Relaxed structures: amorphous Si94Al6 oxynitride with 83% N

A learned potential made each cell by melting and quenching, and DFT then relaxed it at 0 K.

A cell of the glass, with its volume free (Al2N50O10Si41), relaxed in r2SCAN+rVV10:
103
Lattice="10.3401 0 0 0 10.3401 0 0 0 10.3401" pbc="T T T"
N 2.28 4.141 0.132
Si 7.523 7.666 0.233
O 5.89 3.679 0.274
Si 2.137 5.913 0.347
Si 4.719 6.914 0.313
Si 6.516 2.188 0.365
N 8.775 5.116 0.503
Si 9.267 3.475 0.603
N 0.866 10.088 0.564
Si 5.62 9.635 0.924
N 5.499 1.007 0.974
N 0.248 2.523 1.114
N 6.239 6.969 1.204
N 9.01 7.874 1.167
O 0.839 6.173 1.294
O 7.937 2.599 1.364
Si 1.826 3.129 1.442
N 3.488 6.327 1.363
O 2.557 1.624 1.513
Si 9.585 6.211 1.534
Si 9.892 9.422 1.621
Si 1.991 10.196 1.877
Al 4.194 1.323 2.201
N 8.733 0.192 2.321
N 6.348 9.187 2.413
N 3.499 10.036 2.602
Si 8.4 1.806 2.833
N 0.846 9.34 2.771
O 2.314 3.783 2.85
Si 6.088 7.546 2.901
N 9.573 5.535 3.124
Si 3.51 6.469 3.077
Si 7.38 10.089 3.393
O 9.344 2.863 3.618
N 4.499 7.775 3.57
N 7.028 1.406 3.737
N 4.494 2.317 3.654
Si 3.649 3.739 3.85
N 4.507 5.231 3.791
N 2.026 6.568 3.974
N 7.207 6.862 4.021
Si 3.88 9.325 4.13
Si 0.377 6.284 4.186
Si 9.245 4.333 4.359
Si 0.682 9.318 4.433
N 10.048 7.873 4.564
O 10.117 0.334 4.743
Si 5.583 1.516 4.721
Si 8.377 7.9 4.878
N 7.65 9.374 4.877
N 2.328 9.055 5.032
N 5.056 10.228 5.055
N 7.747 4.314 5.247
N 0.117 5.028 5.371
O 0.945 2.451 5.506
N 3.313 4.009 5.511
Si 7.122 5.895 5.459
Si 2.307 7.402 5.518
Si 4.331 5.42 5.556
Si 10.136 1.401 5.995
O 3.707 6.829 6.025
N 5.87 2.281 6.295
Si 2.234 3.018 6.328
Al 6.378 9.382 6.263
N 8.076 7.083 6.353
N 5.773 5.685 6.454
Si 7.311 3.268 6.587
N 3.051 1.556 6.83
N 8.742 2.207 6.804
N 1.292 6.925 6.783
Si 0.649 5.314 7.018
N 0.435 0.316 7.139
Si 4.635 1.835 7.501
N 1.653 4.015 7.614
N 5.428 8.275 7.574
N 7.829 9.84 7.593
Si 2.015 0.541 7.794
Si 5.919 6.705 7.939
Si 8.92 7.148 7.853
N 9.65 5.624 8.036
Si 9.515 9.887 8.076
N 7.044 4.172 8.167
N 2.57 9.274 8.152
N 5.082 0.316 8.29
Si 1.479 7.84 8.284
N 10.065 8.323 8.373
Si 8.651 1.995 8.55
N 4.259 3.208 8.526
Si 4.264 9.121 8.554
Si 6.748 0.04 8.756
Si 2.503 3.33 8.967
Si 8.495 4.881 9.032
N 7.57 6.871 8.972
Si 5.511 4.249 9.098
N 7.101 1.636 9.226
N 1.865 1.687 9.157
N 5.054 5.919 9.226
N 9.494 0.73 9.328
N 9.257 3.338 9.291
N 2.16 6.819 9.35
Si 0.55 1.235 10.157
O 6.995 9.346 10.171
N 4.537 8.652 10.265

A cell of the glass, with its volume free (Al3N47O10Si38), relaxed in r2SCAN+rVV10:
98
Lattice="10.2466 0 0 0 10.2466 0 0 0 10.2466" pbc="T T T"
N 9.845 9.4 0.114
Si 4.237 1.94 0.161
Si 1.175 3.95 0.169
Si 5.514 9.414 0.332
N 7.133 9.991 0.328
O 8.192 2.322 0.353
N 2.613 1.409 0.493
N 8.076 7.338 0.621
Si 7.201 5.981 1.041
N 0.618 7.101 1.051
N 5.657 1.971 1.152
N 5.498 5.754 1.37
Si 0.365 8.762 1.5
Al 3.197 8.067 1.623
N 1.547 3.73 1.846
N 4.755 9.096 1.82
Si 1.895 0.756 1.921
O 0.288 1.172 1.862
Si 9.451 6.737 2.085
N 1.863 9.326 2.055
N 8.146 5.594 2.412
N 3.203 6.456 2.664
Si 5.593 2.435 2.779
Si 4.614 5.449 2.805
N 9.455 8.388 2.766
N 4.293 3.651 2.862
Si 9.595 1.592 3.093
Si 2.695 3.196 3.091
Si 0.495 4.292 3.098
N 9.405 3.298 3.248
N 8.19 0.679 3.328
N 0.303 5.942 3.266
N 2.411 1.526 3.414
O 6.79 3.356 3.384
Si 5.299 9.488 3.351
O 6.751 8.402 3.465
Si 8.068 4.341 3.581
Si 8.265 9.213 3.598
Si 1.958 6.13 3.734
N 5.472 0.917 3.769
N 1.922 4.301 4.287
N 5.364 5.763 4.389
N 10.216 1.105 4.707
N 4.711 8.559 4.704
Si 5.941 7.348 4.784
Si 1.655 0.953 4.937
Si 8.529 0.845 5.12
O 8.279 4.956 5.077
N 8.193 9.466 5.337
Si 5.707 1.323 5.44
N 2.132 6.599 5.378
N 2.295 9.697 5.58
N 4.692 2.66 5.698
Al 1.277 8.175 5.714
Al 5.084 4.462 5.798
N 7.349 1.818 5.884
O 1.932 2.182 5.986
Si 1.909 5.011 5.993
N 7.027 7.193 6.1
N 9.874 7.629 6.142
Si 3.929 9.206 6.102
Si 7.581 5.566 6.451
N 5.113 0.141 6.58
Si 8.346 8.332 6.579
Si 3.323 2.613 6.672
N 3.253 4.367 6.942
N 6.508 4.353 6.917
N 0.58 4.921 7.053
Si 7.25 2.824 7.314
Si 10.117 6.485 7.39
O 3.84 8.159 7.38
O 8.589 5.97 7.685
N 3.424 1.645 8.049
Si 5.004 0.895 8.127
N 8.707 3.168 8.092
N 8.634 8.931 8.214
Si 0.015 3.791 8.258
O 1.185 0.035 8.434
N 6.418 1.841 8.518
N 0.745 7.454 8.506
Si 3.392 4.702 8.731
N 4.618 5.874 8.819
Si 0.084 9.082 8.767
Si 4.214 7.534 8.895
Si 2.015 1.321 9.046
N 1.2 2.799 9.028
O 5.582 8.188 9.495
N 4.701 0.354 9.68
N 2.066 5.22 9.659
N 4.272 3.58 9.759
Si 8.365 3.72 9.757
N 9.863 4.479 9.926
Si 1.574 6.85 9.918
N 7.068 4.75 10.027
N 2.988 7.797 10.043
Si 8.244 8.8 10.015
Si 5.376 4.903 10.072
Si 6.894 1.413 10.232

A cell of the glass, with its volume free (Al2N50O10Si41), relaxed in r2SCAN+rVV10:
103
Lattice="10.4028 0 0 0 10.4028 0 0 0 10.4028" pbc="T T T"
N 9.304 4.936 0.193
O 5.536 7.853 0.207
N 3.616 2.374 0.257
Si 1.225 8.649 0.646
N 6.46 0.512 0.712
Si 2.802 6.623 0.784
N 1.12 0.448 0.872
Si 5.042 1.536 1.015
N 6.766 5.908 0.988
Si 8.684 8.042 1.153
Si 2.53 1.508 1.395
N 1.318 7.117 1.542
N 10.033 8.968 1.502
Si 8.259 5.299 1.564
N 3.873 0.48 1.759
O 5.875 2.691 1.843
Si 5.727 7.136 1.786
N 4.044 6.779 1.951
N 7.256 8.448 2.028
Si 10.203 0.064 2.189
Si 7.066 10.157 2.195
N 9.028 6.707 2.313
N 8.584 0.509 2.686
N 2.287 2.484 2.933
N 7.989 4.281 2.928
Si 0.315 6.772 2.877
Si 6.48 3.368 3.218
Si 4.222 10.272 3.297
N 0.836 0.231 3.541
Si 3.872 7.323 3.546
N 5.945 10.165 3.481
N 9.879 2.547 3.734
N 5.69 7.114 3.677
N 4.95 3.998 3.758
N 0.389 5.295 3.79
Al 7.783 7.477 3.762
N 3.246 8.951 3.823
Si 1.03 1.943 3.998
Si 3.693 2.76 3.966
Si 9.447 4.196 4.037
Si 8.622 1.432 4.183
N 0.853 7.711 4.293
N 4.213 1.23 4.376
N 7.033 2.132 4.364
Si 1.597 9.296 4.411
N 3.116 6.152 4.534
O 8.489 8.785 4.643
Si 5.858 0.922 4.787
Si 1.438 6.163 5.013
Si 4.146 4.858 5.063
N 7.571 6.318 5.323
Si 5.96 6.693 5.349
N 3.294 3.481 5.484
N 9.162 4.192 5.703
N 9.088 0.63 5.75
N 1.068 2.397 5.919
N 1.45 10.202 5.861
O 5.257 8.001 6.005
Si 8.761 9.329 6.119
N 5.18 5.442 6.237
N 5.801 0.286 6.339
Si 0.224 0.922 6.424
Si 8.083 5.19 6.513
N 1.35 5.532 6.575
Al 0.264 4.052 6.667
Si 2.652 2.745 6.846
Si 5.876 9.102 6.967
N 9.864 8.553 7.249
N 7.501 8.853 7.237
O 7.165 4.046 7.341
Si 2.16 0.002 7.386
N 3.347 1.255 7.461
Si 4.923 0.68 7.789
N 8.689 6.139 7.837
N 2.306 8.82 7.849
Si 4.979 5.646 7.934
N 0.699 0.786 8.077
Si 8.51 7.82 8.098
N 2.489 3.824 8.18
N 3.624 6.621 8.194
Si 0.771 8.223 8.242
Si 2.156 5.619 8.256
N 4.844 9.4 8.317
O 10.049 4.081 8.432
O 6.241 6.555 8.485
Si 6.485 3.279 8.603
N 6.042 1.59 8.689
Si 3.589 8.259 8.831
N 5.053 4.185 8.901
N 0.785 6.619 8.892
Si 9.771 5.689 9.066
O 0.408 9.148 9.615
O 8.791 0.352 9.651
Si 0.07 0.641 9.691
N 7.762 2.858 9.732
Si 3.482 3.819 9.676
Si 7.356 1.163 9.809
Si 9.338 3.402 9.835
N 8.294 7.684 9.872
Si 6.703 6.927 9.987
O 10.354 2.255 10.23
N 2.718 5.218 10.237
N 2.795 8.195 10.361

A cell of the glass, with its volume free (Al3N51O10Si41), relaxed in r2SCAN+rVV10:
105
Lattice="10.5163 0 0 0 10.5163 0 0 0 10.5163" pbc="T T T"
N 7.293 4.043 0.304
Si 6.421 5.494 0.613
Si 3.895 8.626 0.65
N 0.898 9.116 0.663
N 6.643 9.787 0.681
Si 10.077 10.154 0.705
N 3.471 10.3 0.698
N 7.037 7.09 0.869
Si 6.947 0.887 1.059
N 5.497 1.917 1.149
N 0.458 6.325 1.244
N 0.946 3.646 1.394
Si 1.437 1.987 1.599
Si 7.483 8.582 1.602
N 9.177 8.848 1.584
Si 4.189 0.983 1.731
O 5.211 5.207 1.664
Si 0.174 7.982 1.712
N 0.142 0.887 1.971
Si 1.16 5.123 2.299
N 4.074 8.173 2.373
N 7.89 1.225 2.509
N 2.903 1.864 2.488
N 2.695 5.946 2.74
O 5.011 0.242 2.936
Si 4.34 5.474 3.023
Si 9.501 0.784 3.146
Si 2.608 7.598 3.235
N 1.064 8.307 3.174
N 6.923 8.677 3.259
Si 5.311 8.167 3.643
O 4.158 4.047 3.76
O 0.541 4.894 3.809
Si 3.253 2.701 3.937
Si 7.552 1.886 4.055
N 9.421 9.92 4.15
N 5.225 6.491 4.169
O 9.191 1.914 4.426
O 9.678 7.29 4.398
Si 5.157 0.385 4.534
Si 0.063 8.681 4.546
Si 7.794 9.48 4.516
O 6.767 3.139 4.653
N 4.441 1.904 4.882
N 1.881 2.859 4.949
O 2.825 7.832 4.892
N 6.918 0.511 5.024
N 4.897 9.269 4.979
Si 0.867 4.283 5.303
N 7.655 5.608 5.451
Si 8.663 6.986 5.6
Si 5.988 5.97 5.676
Si 5.497 3.06 5.759
N 7.899 8.491 5.876
Si 3.541 9.068 5.976
N 9.934 3.794 6.108
N 2.798 0.085 6.218
N 0.677 8.74 6.156
Si 2.201 1.785 6.311
Al 9.704 1.997 6.301
N 1.727 5.329 6.405
Al 1.804 7.18 6.411
N 5.344 4.606 6.514
Si 8.718 4.819 6.666
N 0.675 1.173 6.795
O 5.88 7.185 6.836
Si 6.902 0.805 6.952
N 9.426 6.378 6.987
N 5.716 1.994 7.052
Si 1.291 10.121 7.061
N 3.22 8.056 7.297
Si 6.928 8.433 7.251
N 8.429 1.329 7.405
N 2.948 2.901 7.509
N 6.306 9.924 7.671
Si 2.37 4.624 7.871
O 7.911 4.218 7.974
Si 4.41 2.204 8.184
Si 5.17 4.917 8.34
N 3.654 5.675 8.399
Si 9.268 6.987 8.55
N 7.801 7.897 8.649
N 1.709 9.956 8.747
Si 3.744 7.378 8.761
N 4.206 0.784 9.011
N 0.389 7.384 9.015
Si 8.777 1.389 9.14
N 5.064 3.431 9.185
N 1.319 4.618 9.315
Al 5.708 10.201 9.429
Si 8.511 4.205 9.548
N 6.055 5.864 9.453
N 9.63 2.888 9.602
Si 2.7 0.496 9.747
N 9.266 5.693 9.692
N 5.067 8.336 9.674
Si 1.373 8.588 9.683
N 9.466 0.077 9.806
Si 6.579 7.438 9.756
N 7.173 1.514 9.904
Si 0.416 5.952 10.035
Si 0.752 3.206 10.127
N 2.785 7.723 10.166
N 1.749 1.801 10.397
Si 6.133 2.836 10.353

A cell of the glass, with its volume free (Al2N50O10Si41), relaxed in r2SCAN+rVV10:
103
Lattice="10.4896 0 0 0 10.4896 0 0 0 10.4896" pbc="T T T"
Si 9.218 2.797 0.142
O 5.299 8.283 0.069
N 9.903 4.457 0.292
N 2.884 7.239 0.429
Si 6.575 7.353 0.483
Si 5.229 0.38 0.56
N 5.862 5.797 0.631
O 9.158 9.355 0.564
N 7.613 2.917 0.806
N 3.729 10.097 0.755
N 2.073 1.717 0.932
Si 0.63 0.625 0.971
N 2.38 4.35 0.982
Si 3.971 8.445 1.034
N 4.965 1.999 1.227
N 9.765 1.581 1.356
Si 2.361 5.978 1.548
Si 8.023 9.435 1.739
N 6.484 10.257 1.66
N 7.472 7.807 1.855
Si 1.834 3.116 1.974
Si 10.059 4.986 2.036
Al 2.903 0.462 2.182
Si 5.262 5.386 2.229
N 1.221 10.158 2.207
Si 7.44 3.681 2.378
N 8.364 5.22 2.521
N 0.89 6.173 2.512
O 3.684 5.825 2.568
N 0.29 3.528 2.725
N 5.751 3.84 2.677
N 4.436 8.435 2.743
Si 9.735 2.168 3.018
Si 4.708 2.433 3.026
Si 5.531 9.769 3.059
N 8.934 9.922 3.099
Si 7.559 6.674 3.158
N 2.712 2.582 3.342
N 4.383 0.542 3.425
Si 0.172 9.83 3.444
N 5.902 6.328 3.485
N 8.226 2.73 3.621
Si 1.184 7.047 4.062
Si 4.476 7.239 4.058
N 0.147 1.192 4.298
N 0.545 8.535 4.323
N 8.346 7.487 4.401
Si 8.175 9.18 4.438
N 6.488 9.539 4.464
N 2.831 7.109 4.681
Si 1.72 2.247 4.829
N 4.926 2.488 4.788
Si 4.264 0.97 5.153
Si 8.29 3.464 5.248
N 9.309 4.797 5.329
N 2.606 0.987 5.589
Al 9.224 6.601 5.681
N 5.074 7.608 5.714
N 0.731 6.422 5.819
N 8.931 9.933 5.817
Si 9.789 0.918 5.851
O 6.88 3.883 5.913
O 8.846 2.191 6.148
N 1.132 3.292 6.096
Si 5.314 3.499 6.076
Si 5.792 9.128 6.05
Si 0.256 4.752 6.241
O 4.501 4.915 6.185
Si 2.158 7.51 6.286
N 4.972 0.093 6.465
O 1.848 9.07 6.768
Si 4.668 6.387 6.89
Si 2.11 0.168 7.012
N 0.444 0.915 7.243
Si 8.518 9.008 7.172
N 8.687 7.274 7.257
O 4.95 2.554 7.371
N 6.805 8.887 7.373
N 3.19 7.01 7.598
Si 0.422 2.884 7.934
N 10.244 4.507 7.909
Si 4.816 1.034 7.989
N 5.88 6.201 8.132
Si 7.154 7.305 8.051
N 3.162 0.595 8.374
N 9.285 9.547 8.566
Si 10.118 0.498 8.784
N 1.823 2.832 9.007
N 9.592 2.118 9.074
Si 2.882 6.536 9.238
N 3.845 5.07 9.32
N 1.517 5.601 9.348
O 6.101 3.716 9.39
Si 10.36 5.451 9.401
N 5.74 1.042 9.51
Si 5.481 5.187 9.513
Si 2.238 1.285 9.683
Si 2.428 4.23 9.741
N 7.603 7.555 9.67
N 0.905 0.18 9.843
O 10.104 7.052 9.785
Si 9.113 8.32 9.775
Si 6.132 2.528 10.487
